Relaxed surfaces of STe5 (C2)

Miller indices refer to the conventional cell with roughly a = 7.5 Å, b = 4.4 Å, c = 11.3 Å, beta = 90.5°. A slab's termination, or an adsorbate's site, needn't be the most stable one. Unless it was free, the lattice is the bulk crystal's, which may come from another functional.

A (110) slab (4 S and 20 Te atoms), relaxed in r2SCAN+rVV10 with the first 12 atoms held:
24
Lattice="4.4027 0 0 -0.1012 11.3742 0 0 0 27.9253" pbc="T T F"
Te 2.663 5.672 10.997
S 2.451 11.358 11.268
Te 0.898 3.661 12.002
Te 0.842 9.634 12.037
Te 2.614 7.667 13.043
Te 2.638 1.694 13.062
Te 0.365 5.652 14.863
S 0.154 11.337 15.135
Te 3.004 3.64 15.869
Te 2.948 9.614 15.904
Te 0.341 1.673 16.929
Te 0.317 7.647 16.909
Te 0.372 5.715 7.152
S 0.257 0.046 7.339
Te 3.032 9.664 8.108
Te 3.062 3.699 8.154
Te 0.416 1.713 9.131
Te 0.382 7.697 9.122
Te 2.568 5.594 18.684
S 2.361 11.278 19.07
Te 0.802 3.632 19.783
Te 0.761 9.532 19.885
Te 2.474 7.528 20.749
Te 2.499 1.631 20.777

A (100) slab (4 S and 20 Te atoms), relaxed in r2SCAN+rVV10:
24
Lattice="4.4976 0 0 0 11.3747 0 0 0 27.6519" pbc="T T F"
Te 3.982 9.526 7.134
Te 3.984 3.578 7.159
Te 1.206 5.584 8.085
S 0.859 11.275 8.062
Te 3.868 1.622 9.104
Te 3.918 7.564 9.125
Te 1.639 3.573 10.924
Te 1.605 9.538 10.913
Te 3.415 5.564 11.925
S 3.086 11.258 11.894
Te 1.606 1.589 12.923
Te 1.639 7.568 12.928
Te 3.888 3.533 14.724
Te 3.855 9.511 14.728
Te 1.166 5.537 15.726
S 0.837 11.218 15.758
Te 3.854 1.562 16.739
Te 3.888 7.527 16.728
Te 1.669 3.537 18.527
Te 1.619 9.478 18.548
Te 3.455 5.516 19.566
S 3.108 11.2 19.59
Te 1.733 1.574 20.518
Te 1.736 7.523 20.493

A (11-1) slab (8 S and 40 Te atoms), relaxed in r2SCAN+rVV10 with the first 18 atoms held:
48
Lattice="8.8055 0 0 2.0043 11.9941 0 0 0 28.927" pbc="T T F"
Te 2.638 3.186 12.434
Te 7.041 3.186 12.434
Te 2.948 11.599 12.571
Te 7.35 11.599 12.571
Te 4.768 7.513 12.863
Te 9.171 7.513 12.863
Te 4.72 10.061 14.157
Te 9.122 10.061 14.157
Te 3.004 5.933 14.464
Te 7.407 5.933 14.464
S 4.658 2.216 14.954
S 9.06 2.216 14.954
Te 4.744 4.413 16.101
Te 9.146 4.413 16.101
Te 3.049 0.832 16.238
Te 7.452 0.832 16.238
Te 2.471 8.74 16.53
Te 6.874 8.74 16.53
Te 6.889 2.837 7.393
S 6.559 11.742 7.494
S 2.326 11.627 7.586
Te 9.089 1.808 8.667
Te 4.684 1.92 8.699
Te 9.525 10.246 8.831
Te 5.154 10.316 8.846
Te 6.956 6.245 9.181
Te 2.568 6.261 9.212
Te 2.47 8.776 10.443
Te 6.913 8.763 10.435
Te 0.842 4.706 10.81
Te 5.238 4.703 10.818
S 2.572 0.989 11.304
S 7.017 0.972 11.358
Te 2.432 11.296 17.766
Te 6.835 11.265 17.805
Te 9.451 7.21 18.134
Te 5.067 7.2 18.157
S 2.369 3.518 18.743
S 6.814 3.484 18.717
Te 2.358 5.705 19.83
Te 6.801 5.658 19.785
Te 0.743 2.12 20.005
Te 5.182 2.074 20.01
Te 8.789 9.876 20.283
Te 4.418 10.061 20.259
Te 6.791 0.438 21.548
Te 2.504 0.567 21.488
Te 2.231 9.036 21.619

A (201) slab (10 S and 50 Te atoms), relaxed in r2SCAN+rVV10 with the first 30 atoms held:
60
Lattice="8.9952 0 0 2.2488 12.0251 0 0 0 32.161" pbc="T T F"
Te 1.632 0.078 12.201
Te 6.13 0.078 12.201
Te 3.439 4.17 12.5
Te 7.936 4.17 12.5
Te 1.632 8.261 12.8
Te 6.13 8.261 12.8
Te 1.664 5.743 14.095
Te 6.162 5.743 14.095
S 3.123 9.568 14.29
S 7.621 9.568 14.29
Te 3.913 1.368 14.486
Te 8.411 1.368 14.486
Te 6.13 10.875 15.781
Te 10.628 10.875 15.781
Te 1.19 2.941 16.08
Te 5.688 2.941 16.08
Te 3.881 7.033 16.38
Te 8.379 7.033 16.38
Te 3.913 4.515 17.675
Te 8.411 4.515 17.675
S 5.372 8.34 17.871
S 9.87 8.34 17.871
Te 1.664 0.139 18.066
Te 6.162 0.139 18.066
Te 3.881 9.646 19.361
Te 8.379 9.646 19.361
Te 3.439 1.713 19.661
Te 7.936 1.713 19.661
Te 1.632 5.804 19.96
Te 6.13 5.804 19.96
Te 4.205 3.849 7.22
S 2.014 0.661 7.35
Te 8.578 3.823 7.395
Te 4.087 1.326 8.403
Te 8.947 1.338 8.498
Te 1.284 5.45 8.89
Te 5.727 5.442 8.899
Te 8.508 9.445 9.214
Te 4.028 9.491 9.161
Te 3.938 7.014 10.48
Te 8.465 6.958 10.504
S 5.386 10.823 10.646
S 9.876 10.795 10.671
Te 6.147 2.561 10.926
Te 1.634 2.613 10.975
Te 1.653 3.321 21.234
Te 6.131 3.269 21.188
S 3.127 7.108 21.495
S 7.636 7.09 21.508
Te 6.214 10.917 21.671
Te 10.686 10.931 21.663
Te 1.753 8.445 22.958
Te 6.284 8.437 22.986
Te 5.775 0.423 23.274
Te 1.236 0.453 23.26
Te 4.448 4.539 23.661
Te 8.584 4.567 23.754
Te 4.082 2.055 24.771
S 6.509 5.226 24.806
Te 8.707 2.044 24.936
